Relaxed surfaces of Mg4Rh3Zn (I4/mmm)

Miller indices refer to the conventional cell with roughly a = 4.5 Å, c = 12.4 Å. A slab's termination, or an adsorbate's site, needn't be the most stable one. Unless it was free, the lattice is the bulk crystal's, which may come from another functional.

A (001) slab (16 Mg, 12 Rh and 4 Zn atoms), relaxed in r2SCAN with the first 20 atoms held:
32
Lattice="6.2804 0 0 0 6.2804 0 0 0 24.999" pbc="T T F"
Mg 1.57 1.57 5.954
Mg 4.71 1.57 5.954
Mg 1.57 4.71 5.954
Mg 4.71 4.71 5.956
Rh 3.14 0.001 7.346
Rh 0.001 3.14 7.346
Rh 0 0 7.377
Rh 3.14 3.14 7.377
Mg 1.57 1.57 8.856
Mg 4.71 1.57 8.856
Mg 1.57 4.71 8.856
Mg 4.71 4.71 8.856
Zn 0 0 10.452
Rh 3.14 0 10.452
Rh 0 3.14 10.452
Zn 3.14 3.14 10.452
Mg 1.57 1.57 12.047
Mg 4.71 1.57 12.047
Mg 1.57 4.71 12.047
Mg 4.71 4.71 12.047
Rh 0.04 0.04 13.516
Rh 3.099 0.041 13.509
Rh 0.041 3.099 13.509
Rh 3.1 3.1 13.516
Mg 4.71 4.71 14.792
Mg 4.71 1.57 15.075
Mg 1.57 4.71 15.075
Mg 1.57 1.57 15.238
Rh 3.346 3.346 16.501
Rh 6.075 6.075 16.501
Zn 5.835 3.586 16.914
Zn 3.586 5.835 16.914

A (001) slab (16 Mg, 12 Rh and 4 Zn atoms), relaxed in r2SCAN with the first 20 atoms held:
32
Lattice="6.2804 0 0 0 6.2804 0 0 0 24.999" pbc="T T F"
Zn 5.84 3.58 5.581
Zn 3.58 5.84 5.581
Rh 3.34 3.34 5.995
Rh 6.081 6.081 5.995
Mg 1.57 1.57 7.315
Mg 4.71 1.57 7.426
Mg 1.57 4.71 7.426
Mg 4.71 4.71 7.672
Rh 0 0 9.012
Rh 3.14 0 8.955
Rh 0 3.14 8.955
Rh 3.14 3.14 9.012
Mg 1.57 1.57 10.452
Mg 4.71 1.57 10.452
Mg 1.57 4.71 10.452
Mg 4.71 4.71 10.452
Zn 0 0 12.047
Rh 3.14 0 12.047
Rh 0 3.14 12.047
Zn 3.14 3.14 12.047
Mg 1.57 1.57 13.654
Mg 4.71 1.57 13.654
Mg 1.57 4.71 13.654
Mg 4.71 4.71 13.653
Rh 0 0 15.129
Rh 3.14 3.14 15.129
Rh 3.14 0.001 15.16
Rh 0.001 3.14 15.16
Mg 1.57 1.57 16.554
Mg 4.71 1.57 16.553
Mg 1.57 4.71 16.553
Mg 4.71 4.71 16.552

A (001) slab with H added as an adsorbate (1 H, 16 Mg, 12 Rh and 4 Zn atoms), relaxed in r2SCAN with the first 20 atoms held:
33
Lattice="6.2804 0 0 0 6.2804 0 0 0 24.999" pbc="T T F"
Mg 1.57 1.57 5.954
Mg 4.71 1.57 5.954
Mg 1.57 4.71 5.954
Mg 4.71 4.71 5.956
Rh 3.14 0.001 7.346
Rh 0.001 3.14 7.346
Rh 0 0 7.377
Rh 3.14 3.14 7.377
Mg 1.57 1.57 8.856
Mg 4.71 1.57 8.856
Mg 1.57 4.71 8.856
Mg 4.71 4.71 8.856
Zn 0 0 10.452
Rh 3.14 0 10.452
Rh 0 3.14 10.452
Zn 3.14 3.14 10.452
Mg 1.57 1.57 12.047
Mg 4.71 1.57 12.047
Mg 1.57 4.71 12.047
Mg 4.71 4.71 12.047
Rh 0.033 0.039 13.49
Rh 3.11 0.037 13.508
Rh 0.043 3.099 13.512
Rh 3.094 3.104 13.517
Mg 4.716 4.717 14.788
Mg 4.715 1.567 15.061
Mg 1.544 4.717 15.071
Mg 1.56 1.561 15.237
Rh 3.376 3.337 16.471
Rh 6.07 6.077 16.573
H 1.456 6.255 16.777
Zn 5.845 3.565 16.912
Zn 3.474 5.867 16.86

A (001) slab with H added as an adsorbate (1 H, 16 Mg, 12 Rh and 4 Zn atoms), relaxed in r2SCAN with the first 20 atoms held:
33
Lattice="6.2804 0 0 0 6.2804 0 0 0 24.999" pbc="T T F"
Zn 5.84 3.58 5.581
Zn 3.58 5.84 5.581
Rh 3.34 3.34 5.995
Rh 6.081 6.081 5.995
Mg 1.57 1.57 7.315
Mg 4.71 1.57 7.426
Mg 1.57 4.71 7.426
Mg 4.71 4.71 7.672
Rh 0 0 9.012
Rh 3.14 0 8.955
Rh 0 3.14 8.955
Rh 3.14 3.14 9.012
Mg 1.57 1.57 10.452
Mg 4.71 1.57 10.452
Mg 1.57 4.71 10.452
Mg 4.71 4.71 10.452
Zn 0 0 12.047
Rh 3.14 0 12.047
Rh 0 3.14 12.047
Zn 3.14 3.14 12.047
Mg 1.563 1.577 13.62
Mg 4.717 1.577 13.62
Mg 1.564 4.704 13.619
Mg 4.716 4.705 13.618
Rh 0 0 15.108
Rh 3.139 0.001 15.112
Rh 3.141 3.141 15.108
Rh 0 3.141 15.206
Mg 1.601 1.54 16.518
Mg 4.679 1.538 16.519
Mg 1.602 4.742 16.519
Mg 4.678 4.743 16.52
H 6.277 3.151 16.872

A (001) slab with CO added as an adsorbate (1 C, 16 Mg, 1 O, 12 Rh and 4 Zn atoms), relaxed in r2SCAN with the first 20 atoms held:
34
Lattice="6.2804 0 0 0 6.2804 0 0 0 24.999" pbc="T T F"
Mg 1.57 1.57 5.954
Mg 4.71 1.57 5.954
Mg 1.57 4.71 5.954
Mg 4.71 4.71 5.956
Rh 3.14 0.001 7.346
Rh 0.001 3.14 7.346
Rh 0 0 7.377
Rh 3.14 3.14 7.377
Mg 1.57 1.57 8.856
Mg 4.71 1.57 8.856
Mg 1.57 4.71 8.856
Mg 4.71 4.71 8.856
Zn 0 0 10.452
Rh 3.14 0 10.452
Rh 0 3.14 10.452
Zn 3.14 3.14 10.452
Mg 1.57 1.57 12.047
Mg 4.71 1.57 12.047
Mg 1.57 4.71 12.047
Mg 4.71 4.71 12.047
Rh 3.1 0.054 13.541
Rh 0.054 3.1 13.547
Rh 3.097 3.095 13.502
Rh 0.034 0.033 13.565
Mg 4.678 4.682 14.745
Mg 4.706 1.599 15.049
Mg 1.605 4.707 15.049
Mg 1.578 1.575 15.261
Rh 3.36 3.356 16.503
Rh 6.11 6.105 16.547
Zn 5.916 3.531 16.733
Zn 3.537 5.909 16.746
C 0.105 0.088 18.352
O 0.28 0.26 19.476

A (001) slab (16 Mg, 12 Rh and 4 Zn atoms), relaxed in r2SCAN with the first 16 atoms held:
32
Lattice="6.2804 0 0 0 6.2804 0 0 0 24.999" pbc="T T F"
Zn 5.84 3.58 5.581
Zn 3.58 5.84 5.581
Rh 3.34 3.34 5.995
Rh 6.081 6.081 5.995
Mg 1.57 1.57 7.315
Mg 4.71 1.57 7.426
Mg 1.57 4.71 7.426
Mg 4.71 4.71 7.672
Rh 0 0 9.012
Rh 3.14 0 8.955
Rh 0 3.14 8.955
Rh 3.14 3.14 9.012
Mg 1.57 1.57 10.452
Mg 4.71 1.57 10.452
Mg 1.57 4.71 10.452
Mg 4.71 4.71 10.452
Zn 0 0 12.015
Zn 3.14 3.14 12.015
Rh 3.139 0.001 12.063
Rh 0.001 3.139 12.063
Mg 1.57 1.57 13.653
Mg 4.71 1.57 13.652
Mg 1.57 4.71 13.652
Mg 4.71 4.71 13.651
Rh 0 0 15.131
Rh 3.14 3.14 15.131
Rh 3.14 0.001 15.16
Rh 0.001 3.14 15.16
Mg 1.57 1.57 16.555
Mg 4.71 1.57 16.554
Mg 1.57 4.71 16.554
Mg 4.71 4.71 16.553

A (001) slab with O added as an adsorbate (16 Mg, 1 O, 12 Rh and 4 Zn atoms), relaxed in r2SCAN with the first 16 atoms held:
33
Lattice="6.2804 0 0 0 6.2804 0 0 0 24.999" pbc="T T F"
Zn 5.84 3.58 5.581
Zn 3.58 5.84 5.581
Rh 3.34 3.34 5.995
Rh 6.081 6.081 5.995
Mg 1.57 1.57 7.315
Mg 4.71 1.57 7.426
Mg 1.57 4.71 7.426
Mg 4.71 4.71 7.672
Rh 0 0 9.012
Rh 3.14 0 8.955
Rh 0 3.14 8.955
Rh 3.14 3.14 9.012
Mg 1.57 1.57 10.452
Mg 4.71 1.57 10.452
Mg 1.57 4.71 10.452
Mg 4.71 4.71 10.452
Rh 0 3.14 12.038
Zn 3.142 3.139 12.024
Zn 0.002 6.279 12.024
Rh 3.138 0.003 12.068
Mg 1.529 1.611 13.657
Mg 4.752 1.61 13.655
Mg 1.53 4.669 13.655
Mg 4.751 4.67 13.653
Rh 3.14 0 14.893
Rh 3.142 3.141 15.099
Rh 0 6.279 15.099
Rh 0 3.14 15.277
Mg 1.677 1.463 16.615
Mg 4.604 1.461 16.616
Mg 1.679 4.817 16.616
Mg 4.606 4.815 16.616
O 3.14 0 17.146

A (001) slab with O added as an adsorbate (16 Mg, 1 O, 12 Rh and 4 Zn atoms), relaxed in r2SCAN with the first 16 atoms held:
33
Lattice="6.2804 0 0 0 6.2804 0 0 0 24.999" pbc="T T F"
Mg 1.57 1.57 5.954
Mg 4.71 1.57 5.954
Mg 1.57 4.71 5.954
Mg 4.71 4.71 5.956
Rh 3.14 0.001 7.346
Rh 0.001 3.14 7.346
Rh 0 0 7.377
Rh 3.14 3.14 7.377
Mg 1.57 1.57 8.856
Mg 4.71 1.57 8.856
Mg 1.57 4.71 8.856
Mg 4.71 4.71 8.856
Zn 0 0 10.452
Rh 3.14 0 10.452
Rh 0 3.14 10.452
Zn 3.14 3.14 10.452
Mg 1.598 1.533 12.035
Mg 4.703 4.745 12.014
Mg 4.687 1.529 12.053
Mg 1.582 4.744 12.067
Rh 0.039 3.082 13.385
Rh 3.116 3.117 13.438
Rh 0.038 0.049 13.523
Rh 3.084 0.038 13.63
Mg 4.764 4.628 14.741
Mg 4.705 1.675 15.027
Mg 1.515 4.618 15.09
Mg 1.521 1.604 15.26
Rh 5.951 6.147 16.39
O 1.428 3.147 16.499
Zn 3.467 5.994 16.505
Rh 3.477 3.471 16.627
Zn 5.903 3.544 16.97

A (001) slab with CO added as an adsorbate (1 C, 16 Mg, 1 O, 12 Rh and 4 Zn atoms), relaxed in r2SCAN with the first 16 atoms held:
34
Lattice="6.2804 0 0 0 6.2804 0 0 0 24.999" pbc="T T F"
Mg 1.57 1.57 5.954
Mg 4.71 1.57 5.954
Mg 1.57 4.71 5.954
Mg 4.71 4.71 5.956
Rh 3.14 0.001 7.346
Rh 0.001 3.14 7.346
Rh 0 0 7.377
Rh 3.14 3.14 7.377
Mg 1.57 1.57 8.856
Mg 4.71 1.57 8.856
Mg 1.57 4.71 8.856
Mg 4.71 4.71 8.856
Zn 0 0 10.452
Rh 3.14 0 10.452
Rh 0 3.14 10.452
Zn 3.14 3.14 10.452
Mg 1.564 1.563 12.026
Mg 4.716 4.715 12.004
Mg 4.722 1.57 12.052
Mg 1.57 4.722 12.052
Rh 3.103 0.058 13.536
Rh 0.058 3.102 13.535
Rh 3.094 3.094 13.481
Rh 0.035 0.036 13.556
Mg 4.679 4.677 14.717
Mg 4.706 1.607 15.039
Mg 1.606 4.706 15.039
Mg 1.58 1.579 15.249
Rh 3.368 3.367 16.489
Rh 6.107 6.106 16.528
Zn 5.921 3.539 16.716
Zn 3.538 5.92 16.71
C 0.081 0.08 18.338
O 0.239 0.237 19.466

A (112) slab (32 Mg, 24 Rh and 8 Zn atoms), relaxed in r2SCAN with the first 24 atoms held:
64
Lattice="6.8853 0 0 0 12.5609 0 0 0 25.5184" pbc="T T F"
Mg 3.317 1.57 11.303
Mg 3.317 4.71 11.303
Mg 3.317 7.851 11.303
Mg 3.317 10.991 11.303
Rh 1.269 0 12.018
Rh 1.32 3.14 12.044
Rh 1.269 6.28 12.018
Rh 1.32 9.421 12.044
Mg 6.157 1.57 12.759
Mg 6.157 4.71 12.759
Mg 6.157 7.851 12.759
Mg 6.157 10.991 12.759
Rh 4.021 0 13.429
Zn 4.021 3.14 13.429
Rh 4.021 6.28 13.429
Zn 4.021 9.421 13.429
Mg 1.885 1.57 14.098
Mg 1.885 4.71 14.098
Mg 1.885 7.851 14.098
Mg 1.885 10.991 14.098
Rh 6.773 0 14.839
Rh 6.722 3.14 14.813
Rh 6.773 6.28 14.839
Rh 6.722 9.421 14.813
Mg 1.777 4.664 7.322
Mg 1.777 10.944 7.322
Zn 1.825 1.571 7.508
Zn 1.825 7.851 7.508
Rh 6.822 0.038 8.237
Rh 6.822 6.318 8.237
Mg 4.723 1.599 8.366
Mg 4.792 4.662 8.409
Mg 4.723 7.88 8.366
Mg 4.792 10.943 8.409
Rh 2.796 3.144 9.165
Rh 2.781 6.252 9.207
Rh 2.796 9.424 9.165
Rh 2.781 12.533 9.207
Mg 0.695 1.679 10.008
Mg 0.683 4.625 10.003
Mg 0.695 7.959 10.008
Mg 0.683 10.906 10.003
Zn 5.462 0.023 10.512
Zn 5.462 6.304 10.512
Rh 5.387 3.122 10.67
Rh 5.387 9.403 10.67
Mg 4.695 1.487 15.52
Mg 4.692 4.789 15.474
Mg 4.695 7.767 15.52
Mg 4.692 11.07 15.474
Rh 2.641 3.128 16.224
Rh 2.641 9.409 16.224
Mg 0.521 1.611 16.896
Mg 0.616 4.699 16.903
Mg 0.521 7.891 16.896
Mg 0.616 10.979 16.903
Rh 5.27 3.191 17.397
Rh 5.27 9.472 17.397
Rh 5.428 6.218 17.492
Rh 5.428 12.499 17.492
Zn 3.421 4.816 17.936
Zn 3.421 11.096 17.936
Mg 3.453 1.487 18.17
Mg 3.453 7.767 18.17

A (112) slab (32 Mg, 24 Rh and 8 Zn atoms), relaxed in r2SCAN with the first 34 atoms held:
64
Lattice="6.8853 0 0 0 12.5609 0 0 0 25.5184" pbc="T T F"
Mg 1.777 4.664 6.072
Mg 1.777 10.944 6.072
Zn 1.825 1.571 6.258
Zn 1.825 7.851 6.258
Rh 6.822 0.038 6.987
Rh 6.822 6.318 6.987
Mg 4.723 1.599 7.116
Mg 4.723 7.88 7.116
Mg 4.792 4.662 7.159
Mg 4.792 10.943 7.159
Rh 2.796 3.144 7.915
Rh 2.796 9.424 7.915
Rh 2.781 6.252 7.957
Rh 2.781 12.533 7.957
Mg 0.695 1.679 8.758
Mg 0.683 4.625 8.753
Mg 0.695 7.959 8.758
Mg 0.683 10.906 8.753
Zn 5.462 0.023 9.262
Zn 5.462 6.304 9.262
Rh 5.387 3.122 9.42
Rh 5.387 9.403 9.42
Mg 3.317 1.57 10.053
Mg 3.317 4.71 10.053
Mg 3.317 7.851 10.053
Mg 3.317 10.991 10.053
Rh 1.269 0 10.768
Rh 1.32 3.14 10.794
Rh 1.269 6.28 10.768
Rh 1.32 9.421 10.794
Mg 6.157 1.57 11.509
Mg 6.157 4.71 11.509
Mg 6.157 7.851 11.509
Mg 6.157 10.991 11.509
Rh 4.026 0.018 12.055
Rh 4.026 6.298 12.055
Zn 3.974 3.115 12.153
Zn 3.974 9.396 12.153
Mg 1.878 1.508 12.911
Mg 1.886 4.761 12.894
Mg 1.878 7.789 12.911
Mg 1.886 11.042 12.894
Rh 6.722 -0.001 13.593
Rh 6.737 3.151 13.59
Rh 6.722 6.279 13.593
Rh 6.737 9.431 13.59
Mg 4.672 1.496 14.237
Mg 4.657 4.791 14.174
Mg 4.672 7.776 14.237
Mg 4.657 11.072 14.174
Rh 2.619 3.132 14.971
Rh 2.619 9.412 14.971
Mg 0.491 1.615 15.666
Mg 0.6 4.708 15.667
Mg 0.491 7.895 15.666
Mg 0.6 10.988 15.667
Rh 5.246 3.213 16.114
Rh 5.246 9.493 16.114
Rh 5.399 6.211 16.204
Rh 5.399 12.492 16.204
Zn 3.392 4.825 16.67
Zn 3.392 11.106 16.67
Mg 3.45 1.497 16.909
Mg 3.45 7.778 16.909

A (112) slab (32 Mg, 24 Rh and 8 Zn atoms), relaxed in r2SCAN with the first 34 atoms held:
64
Lattice="6.8853 0 0 0 12.5609 0 0 0 25.5184" pbc="T T F"
Mg 3.453 1.487 6.099
Mg 3.453 7.767 6.099
Zn 3.421 4.816 6.332
Zn 3.421 11.096 6.332
Rh 5.428 6.218 6.777
Rh 5.428 12.499 6.777
Rh 5.27 3.191 6.872
Rh 5.27 9.472 6.872
Mg 0.521 1.611 7.372
Mg 0.616 4.699 7.365
Mg 0.521 7.891 7.372
Mg 0.616 10.979 7.365
Rh 2.641 3.128 8.044
Rh 2.641 9.409 8.044
Mg 4.695 1.487 8.749
Mg 4.695 7.767 8.749
Mg 4.692 4.789 8.794
Mg 4.692 11.07 8.794
Rh 6.773 0 9.429
Rh 6.773 6.28 9.429
Rh 6.722 3.14 9.456
Rh 6.722 9.421 9.456
Mg 1.885 1.57 10.17
Mg 1.885 4.71 10.17
Mg 1.885 7.851 10.17
Mg 1.885 10.991 10.17
Rh 4.021 0 10.84
Zn 4.021 3.14 10.84
Rh 4.021 6.28 10.84
Zn 4.021 9.421 10.84
Mg 6.157 1.57 11.509
Mg 6.157 4.71 11.509
Mg 6.157 7.851 11.509
Mg 6.157 10.991 11.509
Rh 1.278 0.001 12.246
Rh 1.345 3.143 12.186
Rh 1.278 6.281 12.246
Rh 1.345 9.424 12.186
Mg 3.321 1.544 12.982
Mg 3.333 4.729 12.97
Mg 3.321 7.824 12.982
Mg 3.333 11.01 12.97
Rh 5.391 3.12 13.593
Rh 5.391 9.401 13.593
Zn 5.481 0.023 13.756
Zn 5.481 6.303 13.756
Mg 0.706 1.689 14.247
Mg 0.706 7.969 14.247
Mg 0.696 4.617 14.252
Mg 0.696 10.897 14.252
Rh 2.809 3.144 15.102
Rh 2.785 6.249 15.071
Rh 2.809 9.424 15.102
Rh 2.785 12.529 15.071
Mg 4.734 1.596 15.901
Mg 4.806 4.663 15.857
Mg 4.734 7.876 15.901
Mg 4.806 10.943 15.857
Rh 6.835 0.038 16.018
Rh 6.835 6.318 16.018
Zn 1.829 1.575 16.759
Zn 1.829 7.855 16.759
Mg 1.777 4.658 16.944
Mg 1.777 10.938 16.944

A (112) slab with O added as an adsorbate (32 Mg, 1 O, 24 Rh and 8 Zn atoms), relaxed in r2SCAN with the first 34 atoms held:
65
Lattice="6.8853 0 0 0 12.5609 0 0 0 25.5184" pbc="T T F"
Mg 1.777 4.664 6.072
Mg 1.777 10.944 6.072
Zn 1.825 1.571 6.258
Zn 1.825 7.851 6.258
Rh 6.822 0.038 6.987
Rh 6.822 6.318 6.987
Mg 4.723 1.599 7.116
Mg 4.723 7.88 7.116
Mg 4.792 4.662 7.159
Mg 4.792 10.943 7.159
Rh 2.796 3.144 7.915
Rh 2.796 9.424 7.915
Rh 2.781 6.252 7.957
Rh 2.781 12.533 7.957
Mg 0.695 1.679 8.758
Mg 0.683 4.625 8.753
Mg 0.695 7.959 8.758
Mg 0.683 10.906 8.753
Zn 5.462 0.023 9.262
Zn 5.462 6.304 9.262
Rh 5.387 3.122 9.42
Rh 5.387 9.403 9.42
Mg 3.317 1.57 10.053
Mg 3.317 4.71 10.053
Mg 3.317 7.851 10.053
Mg 3.317 10.991 10.053
Rh 1.269 0 10.768
Rh 1.32 3.14 10.794
Rh 1.269 6.28 10.768
Rh 1.32 9.421 10.794
Mg 6.157 1.57 11.509
Mg 6.157 4.71 11.509
Mg 6.157 7.851 11.509
Mg 6.157 10.991 11.509
Rh 4.025 6.297 12.031
Rh 4.04 0.02 12.074
Zn 3.96 3.096 12.158
Zn 3.95 9.414 12.162
Mg 1.87 1.504 12.908
Mg 1.884 4.76 12.879
Mg 1.883 7.778 12.887
Mg 1.882 11.063 12.883
Rh 6.732 0.004 13.615
Rh 6.765 3.183 13.623
Rh 6.704 6.275 13.551
Rh 6.786 9.392 13.623
Mg 4.649 4.804 14.136
Mg 4.691 7.768 14.194
Mg 4.72 11.045 14.196
Mg 4.716 1.518 14.261
Rh 2.648 3.108 14.917
Rh 2.673 9.451 14.873
Mg 0.479 1.671 15.697
Mg 0.729 4.85 15.738
Mg 0.655 7.735 15.713
Mg 0.604 10.934 15.686
Rh 5.23 3.363 16.114
Rh 5.273 9.339 16.11
Rh 5.404 6.219 16.16
Rh 5.431 12.482 16.214
Zn 3.304 4.898 16.6
O 1.851 6.321 16.626
Zn 3.484 11.025 16.679
Mg 3.298 7.662 16.776
Mg 3.53 1.55 16.92

A (112) slab with O added as an adsorbate (32 Mg, 1 O, 24 Rh and 8 Zn atoms), relaxed in r2SCAN with the first 34 atoms held:
65
Lattice="6.8853 0 0 0 12.5609 0 0 0 25.5184" pbc="T T F"
Mg 3.453 1.487 6.099
Mg 3.453 7.767 6.099
Zn 3.421 4.816 6.332
Zn 3.421 11.096 6.332
Rh 5.428 6.218 6.777
Rh 5.428 12.499 6.777
Rh 5.27 3.191 6.872
Rh 5.27 9.472 6.872
Mg 0.521 1.611 7.372
Mg 0.616 4.699 7.365
Mg 0.521 7.891 7.372
Mg 0.616 10.979 7.365
Rh 2.641 3.128 8.044
Rh 2.641 9.409 8.044
Mg 4.695 1.487 8.749
Mg 4.695 7.767 8.749
Mg 4.692 4.789 8.794
Mg 4.692 11.07 8.794
Rh 6.773 0 9.429
Rh 6.773 6.28 9.429
Rh 6.722 3.14 9.456
Rh 6.722 9.421 9.456
Mg 1.885 1.57 10.17
Mg 1.885 4.71 10.17
Mg 1.885 7.851 10.17
Mg 1.885 10.991 10.17
Rh 4.021 0 10.84
Zn 4.021 3.14 10.84
Rh 4.021 6.28 10.84
Zn 4.021 9.421 10.84
Mg 6.157 1.57 11.509
Mg 6.157 4.71 11.509
Mg 6.157 7.851 11.509
Mg 6.157 10.991 11.509
Rh 1.344 3.143 12.201
Rh 1.29 6.272 12.219
Rh 1.344 9.426 12.194
Rh 1.274 0.005 12.251
Mg 3.292 7.828 12.924
Mg 3.343 11.019 12.93
Mg 3.333 1.543 12.972
Mg 3.337 4.732 12.977
Rh 5.387 3.114 13.593
Rh 5.376 9.376 13.57
Zn 5.503 12.545 13.785
Zn 5.354 6.44 13.855
Mg 0.658 4.669 14.23
Mg 0.681 7.936 14.198
Mg 0.699 1.688 14.274
Mg 0.709 10.878 14.276
Rh 2.763 9.406 14.938
Rh 2.817 12.52 15.021
Rh 2.809 3.144 15.097
Rh 2.809 6.299 15.066
Mg 4.781 1.562 15.877
Mg 4.768 4.649 15.88
Mg 4.904 10.917 15.92
Rh 6.703 6.359 16.005
Rh 0.066 12.551 16.057
Mg 4.6 7.971 16.286
Zn 1.655 7.837 16.69
Zn 1.923 1.545 16.761
Mg 1.712 4.693 16.891
O 3.823 9.671 16.962
Mg 2.204 10.888 17.006

A (112) slab with CO added as an adsorbate (1 C, 32 Mg, 1 O, 24 Rh and 8 Zn atoms), relaxed in r2SCAN with the first 34 atoms held:
66
Lattice="6.8853 0 0 0 12.5609 0 0 0 25.5184" pbc="T T F"
Mg 3.453 1.487 6.099
Mg 3.453 7.767 6.099
Zn 3.421 4.816 6.332
Zn 3.421 11.096 6.332
Rh 5.428 6.218 6.777
Rh 5.428 12.499 6.777
Rh 5.27 3.191 6.872
Rh 5.27 9.472 6.872
Mg 0.521 1.611 7.372
Mg 0.616 4.699 7.365
Mg 0.521 7.891 7.372
Mg 0.616 10.979 7.365
Rh 2.641 3.128 8.044
Rh 2.641 9.409 8.044
Mg 4.695 1.487 8.749
Mg 4.695 7.767 8.749
Mg 4.692 4.789 8.794
Mg 4.692 11.07 8.794
Rh 6.773 0 9.429
Rh 6.773 6.28 9.429
Rh 6.722 3.14 9.456
Rh 6.722 9.421 9.456
Mg 1.885 1.57 10.17
Mg 1.885 4.71 10.17
Mg 1.885 7.851 10.17
Mg 1.885 10.991 10.17
Rh 4.021 0 10.84
Zn 4.021 3.14 10.84
Rh 4.021 6.28 10.84
Zn 4.021 9.421 10.84
Mg 6.157 1.57 11.509
Mg 6.157 4.71 11.509
Mg 6.157 7.851 11.509
Mg 6.157 10.991 11.509
Rh 1.278 0.001 12.236
Rh 1.34 3.144 12.189
Rh 1.341 9.42 12.192
Rh 1.242 6.281 12.271
Mg 3.315 1.548 12.976
Mg 3.316 4.738 12.973
Mg 3.305 7.813 12.985
Mg 3.326 11.006 12.966
Rh 5.381 3.135 13.584
Rh 5.38 9.384 13.587
Zn 5.523 6.304 13.652
Zn 5.46 0.022 13.76
Mg 0.695 1.672 14.235
Mg 0.688 10.909 14.242
Mg 0.666 4.582 14.283
Mg 0.678 7.995 14.286
Rh 2.796 3.141 15.1
Rh 2.631 6.248 15.069
Rh 2.805 9.426 15.099
Rh 2.792 12.533 15.063
Mg 4.784 4.717 15.763
Mg 4.737 7.817 15.819
Mg 4.735 1.621 15.901
Mg 4.806 10.921 15.855
Rh 6.817 0.037 16.016
Rh 0.036 6.298 16.334
Zn 1.815 1.562 16.754
Zn 1.944 7.902 16.813
Mg 1.773 10.958 16.94
Mg 1.891 4.594 17.007
C 5.936 6.235 17.875
O 5.404 6.181 18.91

A (112) slab with CO added as an adsorbate (1 C, 32 Mg, 1 O, 24 Rh and 8 Zn atoms), relaxed in r2SCAN with the first 34 atoms held:
66
Lattice="6.8853 0 0 0 12.5609 0 0 0 25.5184" pbc="T T F"
Mg 1.777 4.664 6.072
Mg 1.777 10.944 6.072
Zn 1.825 1.571 6.258
Zn 1.825 7.851 6.258
Rh 6.822 0.038 6.987
Rh 6.822 6.318 6.987
Mg 4.723 1.599 7.116
Mg 4.723 7.88 7.116
Mg 4.792 4.662 7.159
Mg 4.792 10.943 7.159
Rh 2.796 3.144 7.915
Rh 2.796 9.424 7.915
Rh 2.781 6.252 7.957
Rh 2.781 12.533 7.957
Mg 0.695 1.679 8.758
Mg 0.683 4.625 8.753
Mg 0.695 7.959 8.758
Mg 0.683 10.906 8.753
Zn 5.462 0.023 9.262
Zn 5.462 6.304 9.262
Rh 5.387 3.122 9.42
Rh 5.387 9.403 9.42
Mg 3.317 1.57 10.053
Mg 3.317 4.71 10.053
Mg 3.317 7.851 10.053
Mg 3.317 10.991 10.053
Rh 1.269 0 10.768
Rh 1.32 3.14 10.794
Rh 1.269 6.28 10.768
Rh 1.32 9.421 10.794
Mg 6.157 1.57 11.509
Mg 6.157 4.71 11.509
Mg 6.157 7.851 11.509
Mg 6.157 10.991 11.509
Rh 4.035 0.013 12.05
Rh 4.035 6.299 12.053
Zn 3.981 3.118 12.18
Zn 3.978 9.394 12.166
Mg 1.889 1.498 12.898
Mg 1.897 4.775 12.889
Mg 1.882 7.79 12.903
Mg 1.892 11.041 12.888
Rh 6.735 0.007 13.589
Rh 6.734 3.151 13.551
Rh 6.737 6.271 13.593
Rh 6.742 9.431 13.58
Mg 4.698 4.796 14.207
Mg 4.689 7.769 14.245
Mg 4.677 11.077 14.181
Mg 4.699 1.486 14.257
Rh 2.697 3.134 14.893
Rh 2.629 9.412 14.956
Mg 0.498 1.644 15.641
Mg 0.497 7.889 15.649
Mg 0.587 4.665 15.668
Mg 0.603 10.993 15.651
Rh 5.256 9.494 16.12
Rh 5.396 6.237 16.242
Rh 5.399 12.485 16.23
Rh 5.308 3.185 16.35
Zn 3.397 4.809 16.65
Zn 3.389 11.103 16.657
Mg 3.43 1.508 16.909
Mg 3.441 7.789 16.907
C 6.26 3.181 17.924
O 6.781 3.174 18.959

A (001) slab with H added as an adsorbate (1 H, 16 Mg, 12 Rh and 4 Zn atoms), relaxed in r2SCAN with the first 16 atoms held:
33
Lattice="6.2804 0 0 0 6.2804 0 0 0 24.999" pbc="T T F"
Zn 5.84 3.58 5.581
Zn 3.58 5.84 5.581
Rh 3.34 3.34 5.995
Rh 6.081 6.081 5.995
Mg 1.57 1.57 7.315
Mg 4.71 1.57 7.426
Mg 1.57 4.71 7.426
Mg 4.71 4.71 7.672
Rh 0 0 9.012
Rh 3.14 0 8.955
Rh 0 3.14 8.955
Rh 3.14 3.14 9.012
Mg 1.57 1.57 10.452
Mg 4.71 1.57 10.452
Mg 1.57 4.71 10.452
Mg 4.71 4.71 10.452
Rh 3.139 0.001 12.04
Zn 6.279 0 12.002
Zn 3.141 3.141 12.003
Rh 0.001 3.138 12.056
Mg 1.565 1.576 13.607
Mg 4.715 1.576 13.607
Mg 1.564 4.705 13.606
Mg 4.716 4.706 13.605
Rh 0 0 15.101
Rh 3.139 0.001 15.101
Rh 3.141 3.141 15.101
Rh 0 3.141 15.197
Mg 1.601 1.539 16.507
Mg 4.679 1.538 16.508
Mg 1.602 4.742 16.508
Mg 4.679 4.742 16.509
H 6.278 3.15 16.864

A (001) slab with H added as an adsorbate (1 H, 16 Mg, 12 Rh and 4 Zn atoms), relaxed in r2SCAN with the first 16 atoms held:
33
Lattice="6.2804 0 0 0 6.2804 0 0 0 24.999" pbc="T T F"
Mg 1.57 1.57 5.954
Mg 4.71 1.57 5.954
Mg 1.57 4.71 5.954
Mg 4.71 4.71 5.956
Rh 3.14 0.001 7.346
Rh 0.001 3.14 7.346
Rh 0 0 7.377
Rh 3.14 3.14 7.377
Mg 1.57 1.57 8.856
Mg 4.71 1.57 8.856
Mg 1.57 4.71 8.856
Mg 4.71 4.71 8.856
Zn 0 0 10.452
Rh 3.14 0 10.452
Rh 0 3.14 10.452
Zn 3.14 3.14 10.452
Mg 1.562 1.56 12.034
Mg 4.71 4.711 12.018
Mg 4.714 1.563 12.058
Mg 1.565 4.715 12.058
Rh 0.033 0.034 13.522
Rh 3.097 0.04 13.537
Rh 0.04 3.096 13.53
Rh 3.098 3.097 13.484
Mg 4.712 4.707 14.756
Mg 4.701 1.581 15.05
Mg 1.576 4.697 15.049
Mg 1.58 1.583 15.214
Rh 6.101 6.102 16.461
Rh 3.388 3.393 16.573
Zn 5.875 3.546 16.791
Zn 3.539 5.88 16.775
H 3.542 3.578 18.136
